Relaxed structures: P-6m2 WN(0001) on Pmc21 ScAlN2(100) [wurtzite (11-20)]

4 cells of WN(0001) on 1 of ScAlN2(100), with [10-10] along [001]; the film is strained by +4.0% and +0.1% in the plane and −1.4% along its normal. The learned potential PET-MAD placed the film on the substrate, for up to three pairs of terminations. DFT then relaxed up to 6 Å on each side of the interface, with the rest of the substrate held and the rest of the film rigid, and the same atoms of each slab alone.

The interface (12 Al, 40 N, 12 Sc and 16 W atoms), relaxed in r2SCAN+rVV10:
80
Lattice="4.9339 0 0 0 5.9155 0 0 0 43.2" pbc="T T F"
Sc 2.434 1.011 6.516
Sc 4.901 4.91 6.517
N 4.542 0.983 6.651
N 2.078 4.938 6.652
Al 0.052 1.985 8.196
N 1.951 2.125 8.153
N 4.422 3.794 8.154
Al 2.521 3.933 8.195
Sc 2.454 1.039 9.856
N 4.621 1.086 9.882
N 2.154 4.832 9.883
Sc 4.924 4.878 9.858
Al 0.092 2.013 11.52
N 1.97 2.132 11.52
N 4.437 3.784 11.52
Al 2.559 3.903 11.52
Sc 2.464 1.038 13.181
N 4.626 1.085 13.181
N 2.159 4.83 13.181
Sc 4.931 4.878 13.181
Al 0.092 2.013 14.842
N 1.97 2.132 14.842
N 4.437 3.784 14.842
Al 2.559 3.903 14.842
Sc 2.464 1.038 16.503
N 4.626 1.085 16.503
N 2.159 4.83 16.503
Sc 4.931 4.878 16.503
Al 0.092 2.013 18.164
N 1.97 2.132 18.164
N 4.437 3.784 18.164
Al 2.559 3.903 18.164
Sc 2.464 1.038 19.825
N 4.626 1.085 19.825
N 2.159 4.83 19.825
Sc 4.931 4.878 19.825
Al 0.093 2.025 21.461
N 1.979 2.116 21.504
N 4.446 3.804 21.502
Al 2.56 3.896 21.46
N 4.588 1.071 23.069
N 2.123 4.87 23.056
Sc 2.443 1.044 23.201
Sc 4.911 4.891 23.188
Al 0.003 1.932 24.7
Al 2.483 4.038 24.702
N 1.871 2.263 24.762
N 4.342 3.703 24.76
W 1.911 2.155 26.715
W 4.396 3.803 26.739
W 4.313 0.785 27.045
W 1.847 5.174 27.037
N 0.267 2.352 28.232
N 2.726 3.625 28.259
N 2.59 0.82 28.394
N 0.123 5.141 28.387
W 4.302 0.791 29.665
W 1.839 2.277 29.689
W 4.297 3.687 29.694
W 1.849 5.154 29.658
N 2.668 0.753 31.147
N 0.179 2.233 31.098
N 2.648 3.736 31.116
N 0.209 5.214 31.145
W 4.329 0.767 32.526
W 1.862 2.246 32.526
W 4.329 3.725 32.526
W 1.862 5.204 32.526
N 2.663 0.767 33.862
N 0.196 2.246 33.862
N 2.663 3.725 33.862
N 0.196 5.204 33.862
W 4.271 0.77 35.417
W 1.804 2.249 35.417
W 4.271 3.728 35.417
W 1.804 5.207 35.417
N 2.588 0.773 36.514
N 0.121 2.252 36.514
N 2.588 3.731 36.514
N 0.121 5.21 36.514

The strained slab of P-6m2 WN(0001) alone (16 N and 16 W atoms), relaxed in r2SCAN+rVV10:
32
Lattice="4.9339 0 0 0 5.9155 0 0 0 23.04" pbc="T T F"
W 4.727 0.746 6.733
W 2.26 2.227 6.733
W 4.728 3.704 6.733
W 2.26 5.185 6.733
N 3.03 0.748 8.111
N 0.563 2.227 8.11
N 3.03 3.705 8.111
N 0.563 5.184 8.11
W 4.708 0.749 9.49
W 2.241 2.225 9.49
W 4.708 3.706 9.49
W 2.241 5.183 9.49
N 3.046 0.747 10.934
N 0.58 2.227 10.933
N 3.046 3.705 10.934
N 0.579 5.184 10.933
W 4.719 0.747 12.333
W 2.252 2.226 12.333
W 4.719 3.705 12.333
W 2.252 5.184 12.333
N 3.053 0.747 13.669
N 0.586 2.226 13.669
N 3.053 3.705 13.669
N 0.586 5.184 13.669
W 4.66 0.751 15.225
W 2.193 2.229 15.225
W 4.66 3.708 15.225
W 2.193 5.187 15.225
N 2.977 0.753 16.321
N 0.51 2.232 16.321
N 2.977 3.711 16.321
N 0.51 5.19 16.321

The interface (12 Al, 40 N, 12 Sc and 16 W atoms), relaxed in r2SCAN+rVV10:
80
Lattice="4.9339 0 0 0 5.9155 0 0 0 44.8" pbc="T T F"
N 1.918 2.082 7.106
N 4.385 3.836 7.106
Al 0.166 2.229 7.414
Al 2.633 3.689 7.415
Sc 2.455 1.004 8.723
Sc 4.923 4.914 8.724
N 4.599 1.103 8.81
N 2.132 4.816 8.809
N 1.971 2.114 10.412
N 4.437 3.802 10.412
Al 0.088 2.025 10.464
Al 2.554 3.891 10.463
Sc 2.464 1.038 12.091
N 4.626 1.085 12.091
N 2.159 4.83 12.091
Sc 4.931 4.878 12.091
Al 0.092 2.013 13.752
N 1.97 2.132 13.752
N 4.437 3.784 13.752
Al 2.559 3.903 13.752
Sc 2.464 1.038 15.413
N 4.626 1.085 15.413
N 2.159 4.83 15.413
Sc 4.931 4.878 15.413
Al 0.092 2.013 17.074
N 1.97 2.132 17.074
N 4.437 3.784 17.074
Al 2.559 3.903 17.074
Sc 2.464 1.038 18.735
N 4.626 1.085 18.735
N 2.159 4.83 18.735
Sc 4.931 4.878 18.735
Al 0.092 2.013 20.395
N 1.97 2.132 20.395
N 4.437 3.784 20.395
Al 2.559 3.903 20.395
N 4.624 1.076 22.039
N 2.157 4.839 22.04
Sc 2.468 1.037 22.063
Sc 0.001 4.878 22.063
Al 0.104 2.02 23.657
N 1.973 2.143 23.709
N 4.439 3.772 23.709
Al 2.571 3.895 23.658
N 4.701 1.065 25.307
N 2.233 4.85 25.308
Sc 2.354 1.13 25.48
Sc 4.821 4.784 25.48
W 4.771 1.295 27.206
W 2.304 4.621 27.207
W 2.099 2.142 28.144
W 4.566 3.771 28.143
N 0.383 2.158 29.568
N 2.85 3.756 29.568
N 2.834 0.788 29.656
N 0.367 5.126 29.655
W 4.499 0.716 30.844
W 2.032 5.198 30.844
W 2.049 2.22 30.908
W 4.516 3.694 30.908
N 2.857 0.749 32.307
N 0.391 2.213 32.304
N 2.858 3.7 32.304
N 0.39 5.165 32.306
W 4.526 0.738 33.715
W 2.059 2.216 33.715
W 4.526 3.695 33.715
W 2.059 5.174 33.715
N 2.86 0.738 35.05
N 0.393 2.217 35.05
N 2.86 3.696 35.05
N 0.393 5.175 35.05
W 4.468 0.741 36.606
W 2.001 2.22 36.606
W 4.468 3.699 36.606
W 2.001 5.178 36.606
N 2.785 0.744 37.703
N 0.318 2.223 37.703
N 2.785 3.701 37.703
N 0.318 5.18 37.703

The interface (12 Al, 40 N, 12 Sc and 16 W atoms), relaxed in r2SCAN+rVV10:
80
Lattice="4.9339 0 0 0 5.9155 0 0 0 43.2" pbc="T T F"
N 1.918 2.082 6.624
N 4.385 3.836 6.624
Al 0.166 2.229 6.933
Al 2.633 3.689 6.933
Sc 2.455 1.004 8.241
Sc 4.923 4.914 8.242
N 4.599 1.103 8.328
N 2.132 4.816 8.328
N 1.971 2.114 9.931
N 4.437 3.802 9.93
Al 0.088 2.025 9.982
Al 2.554 3.891 9.982
Sc 2.464 1.038 11.61
N 4.626 1.085 11.61
N 2.159 4.83 11.61
Sc 4.931 4.878 11.61
Al 0.092 2.013 13.27
N 1.97 2.132 13.27
N 4.437 3.784 13.27
Al 2.559 3.903 13.27
Sc 2.464 1.038 14.931
N 4.626 1.085 14.931
N 2.159 4.83 14.931
Sc 4.931 4.878 14.931
Al 0.092 2.013 16.592
N 1.97 2.132 16.592
N 4.437 3.784 16.592
Al 2.559 3.903 16.592
Sc 2.464 1.038 18.253
N 4.626 1.085 18.253
N 2.159 4.83 18.253
Sc 4.931 4.878 18.253
Al 0.092 2.013 19.914
N 1.97 2.132 19.914
N 4.437 3.784 19.914
Al 2.559 3.903 19.914
N 4.589 1.077 21.51
N 2.122 4.84 21.509
Sc 2.423 1.037 21.624
Sc 4.89 4.88 21.623
Al 0.015 1.996 23.154
Al 2.482 3.923 23.154
N 1.877 2.161 23.306
N 4.343 3.757 23.306
N 4.371 0.823 24.46
N 1.905 5.096 24.459
Sc 2.374 1.083 25.026
Sc 4.841 4.836 25.026
N 0.889 0.738 26.929
N 3.318 2.209 26.912
N 0.851 3.716 26.912
N 3.356 5.186 26.929
W 2.545 0.739 28.133
W 0.063 2.22 28.07
W 2.53 3.704 28.07
W 0.078 5.186 28.133
N 3.36 2.227 29.544
N 0.893 3.698 29.544
N 0.895 0.75 29.562
N 3.362 5.175 29.562
W 0.074 2.224 30.938
W 2.541 3.702 30.938
W 2.544 0.746 30.954
W 0.077 5.179 30.954
N 0.871 0.745 32.334
N 3.338 2.223 32.334
N 0.871 3.702 32.334
N 3.338 5.181 32.334
W 2.514 0.747 33.789
W 0.047 2.226 33.789
W 2.514 3.704 33.789
W 0.047 5.183 33.789
N 0.855 0.748 35.127
N 3.322 2.227 35.127
N 0.855 3.706 35.127
N 3.322 5.184 35.127
W 2.528 0.75 36.549
W 0.061 2.229 36.549
W 2.528 3.708 36.549
W 0.061 5.187 36.549

The strained slab of P-6m2 WN(0001) alone (16 N and 16 W atoms), relaxed in r2SCAN+rVV10:
32
Lattice="4.9339 0 0 0 5.9155 0 0 0 23.04" pbc="T T F"
N 0.789 0.743 6.733
N 3.256 2.222 6.733
N 0.789 3.701 6.733
N 3.255 5.18 6.733
W 2.498 0.743 7.817
W 0.032 2.222 7.817
W 2.498 3.701 7.817
W 0.031 5.18 7.817
N 0.894 0.742 9.355
N 3.362 2.221 9.355
N 0.895 3.7 9.355
N 3.361 5.179 9.355
W 2.538 0.741 10.709
W 0.072 2.22 10.709
W 2.538 3.699 10.709
W 0.071 5.178 10.709
N 0.859 0.742 12.102
N 3.326 2.22 12.102
N 0.859 3.699 12.102
N 3.326 5.178 12.102
W 2.503 0.744 13.557
W 0.036 2.223 13.557
W 2.503 3.701 13.557
W 0.036 5.18 13.557
N 0.843 0.745 14.895
N 3.31 2.224 14.895
N 0.843 3.703 14.895
N 3.31 5.181 14.895
W 2.516 0.747 16.318
W 0.05 2.226 16.318
W 2.516 3.705 16.318
W 0.05 5.184 16.318
